Relaxed structures: SrCuGe

In SrCuGe, every Sr atom was replaced by Ca, Ba or La. Each began in the structure of SrCuGe, and the atoms and the lattice relaxed within its symmetry.

SrCuGe (P-6m2), relaxed in LDA (Quantum ESPRESSO):
{"group": "P-6m2", "cell": {"a": 4.102, "c": 4.485}, "sites": [["Cu", "1b", 0, 0, 0.5], ["Ge", "1d", "1/3", "2/3", 0.5], ["Sr", "1e", "2/3", "1/3", 0]]}

SrCuGe (P-6m2), relaxed in r2SCAN+SOC (our DFT code):
{"group": "P-6m2", "cell": {"a": 4.166, "c": 4.664}, "sites": [["Cu", "1b", 0, 0, 0.5], ["Ge", "1d", "1/3", "2/3", 0.5], ["Sr", "1e", "2/3", "1/3", 0]]}

SrCuGe (P-6m2), relaxed in mBEEF (VASP):
{"group": "P-6m2", "cell": {"a": 4.163, "c": 4.749}, "sites": [["Cu", "1b", 0, 0, 0.5], ["Ge", "1d", "1/3", "2/3", 0.5], ["Sr", "1e", "2/3", "1/3", 0]]}

CaCuGe (P-6m2), unstable to distortion according to a learned potential, relaxed in r2SCAN (our DFT code):
{"group": "P-6m2", "cell": {"a": 4.302, "c": 3.666}, "sites": [["Ca", "1e", "2/3", "1/3", 0], ["Cu", "1b", 0, 0, 0.5], ["Ge", "1d", "1/3", "2/3", 0.5]]}

CaCuGe (P-6m2), unstable to distortion according to a learned potential, relaxed in PBEsol (our DFT code):
{"group": "P-6m2", "cell": {"a": 4.278, "c": 3.596}, "sites": [["Ca", "1e", "2/3", "1/3", 0], ["Cu", "1b", 0, 0, 0.5], ["Ge", "1d", "1/3", "2/3", 0.5]]}

CaCuGe (P-6m2), unstable to distortion according to a learned potential, relaxed in LDA (Quantum ESPRESSO):
{"group": "P-6m2", "cell": {"a": 4.223, "c": 3.532}, "sites": [["Ca", "1e", "2/3", "1/3", 0], ["Cu", "1b", 0, 0, 0.5], ["Ge", "1d", "1/3", "2/3", 0.5]]}

CaCuGe (P-6m2), unstable to distortion according to a learned potential, relaxed in r2SCAN+SOC (our DFT code):
{"group": "P-6m2", "cell": {"a": 4.301, "c": 3.671}, "sites": [["Ca", "1e", "2/3", "1/3", 0], ["Cu", "1b", 0, 0, 0.5], ["Ge", "1d", "1/3", "2/3", 0.5]]}

CaCuGe (P-6m2), unstable to distortion according to a learned potential, relaxed in mBEEF (VASP) (doubtful: it relaxed to a cell whose proportions differ from the given one's by over 8%):
{"group": "P-6m2", "cell": {"a": 4.201, "c": 4.047}, "sites": [["Ca", "1e", "2/3", "1/3", 0], ["Cu", "1b", 0, 0, 0.5], ["Ge", "1d", "1/3", "2/3", 0.5]]}

BaCuGe (P-6m2), relaxed in r2SCAN (our DFT code):
{"group": "P-6m2", "cell": {"a": 4.238, "c": 5.012}, "sites": [["Ba", "1e", "2/3", "1/3", 0], ["Cu", "1b", 0, 0, 0.5], ["Ge", "1d", "1/3", "2/3", 0.5]]}

BaCuGe (P-6m2), relaxed in PBEsol (our DFT code):
{"group": "P-6m2", "cell": {"a": 4.194, "c": 4.921}, "sites": [["Ba", "1e", "2/3", "1/3", 0], ["Cu", "1b", 0, 0, 0.5], ["Ge", "1d", "1/3", "2/3", 0.5]]}

BaCuGe (P-6m2), relaxed in LDA (Quantum ESPRESSO):
{"group": "P-6m2", "cell": {"a": 4.146, "c": 4.858}, "sites": [["Ba", "1e", "2/3", "1/3", 0], ["Cu", "1b", 0, 0, 0.5], ["Ge", "1d", "1/3", "2/3", 0.5]]}

BaCuGe (P-6m2), relaxed in r2SCAN+SOC (our DFT code):
{"group": "P-6m2", "cell": {"a": 4.236, "c": 5.014}, "sites": [["Ba", "1e", "2/3", "1/3", 0], ["Cu", "1b", 0, 0, 0.5], ["Ge", "1d", "1/3", "2/3", 0.5]]}

BaCuGe (P-6m2), relaxed in mBEEF (VASP):
{"group": "P-6m2", "cell": {"a": 4.24, "c": 5.026}, "sites": [["Ba", "1e", "2/3", "1/3", 0], ["Cu", "1b", 0, 0, 0.5], ["Ge", "1d", "1/3", "2/3", 0.5]]}

LaCuGe (P-6m2), relaxed in LDA (Quantum ESPRESSO):
{"group": "P-6m2", "cell": {"a": 4.153, "c": 4.152}, "sites": [["Cu", "1b", 0, 0, 0.5], ["Ge", "1d", "1/3", "2/3", 0.5], ["La", "1e", "2/3", "1/3", 0]]}

LaCuGe (P-6m2), relaxed in r2SCAN+SOC (our DFT code):
{"group": "P-6m2", "cell": {"a": 4.239, "c": 4.248}, "sites": [["Cu", "1b", 0, 0, 0.5], ["Ge", "1d", "1/3", "2/3", 0.5], ["La", "1e", "2/3", "1/3", 0]]}

LaCuGe (P-6m2), relaxed in mBEEF (VASP):
{"group": "P-6m2", "cell": {"a": 4.216, "c": 4.239}, "sites": [["Cu", "1b", 0, 0, 0.5], ["Ge", "1d", "1/3", "2/3", 0.5], ["La", "1e", "2/3", "1/3", 0]]}

CaCuGe (P-6m2), held on the lattice of SrCuGe, relaxed in r2SCAN (our DFT code):
{"group": "P-6m2", "cell": {"a": 4.167, "c": 4.661}, "sites": [["Ca", "1e", "2/3", "1/3", 0], ["Cu", "1b", 0, 0, 0.5], ["Ge", "1d", "1/3", "2/3", 0.5]]}

CaCuGe (P-6m2), held on the lattice of SrCuGe, relaxed in PBEsol (our DFT code):
{"group": "P-6m2", "cell": {"a": 4.145, "c": 4.577}, "sites": [["Ca", "1e", "2/3", "1/3", 0], ["Cu", "1b", 0, 0, 0.5], ["Ge", "1d", "1/3", "2/3", 0.5]]}

CaCuGe (P-6m2), held on the lattice of SrCuGe, relaxed in LDA (Quantum ESPRESSO):
{"group": "P-6m2", "cell": {"a": 4.102, "c": 4.485}, "sites": [["Ca", "1e", "2/3", "1/3", 0], ["Cu", "1b", 0, 0, 0.5], ["Ge", "1d", "1/3", "2/3", 0.5]]}

CaCuGe (P-6m2), held on the lattice of SrCuGe, relaxed in r2SCAN+SOC (our DFT code):
{"group": "P-6m2", "cell": {"a": 4.166, "c": 4.664}, "sites": [["Ca", "1e", "2/3", "1/3", 0], ["Cu", "1b", 0, 0, 0.5], ["Ge", "1d", "1/3", "2/3", 0.5]]}

CaCuGe (P-6m2), held on the lattice of SrCuGe, relaxed in mBEEF (VASP):
{"group": "P-6m2", "cell": {"a": 4.163, "c": 4.749}, "sites": [["Ca", "1e", "2/3", "1/3", 0], ["Cu", "1b", 0, 0, 0.5], ["Ge", "1d", "1/3", "2/3", 0.5]]}
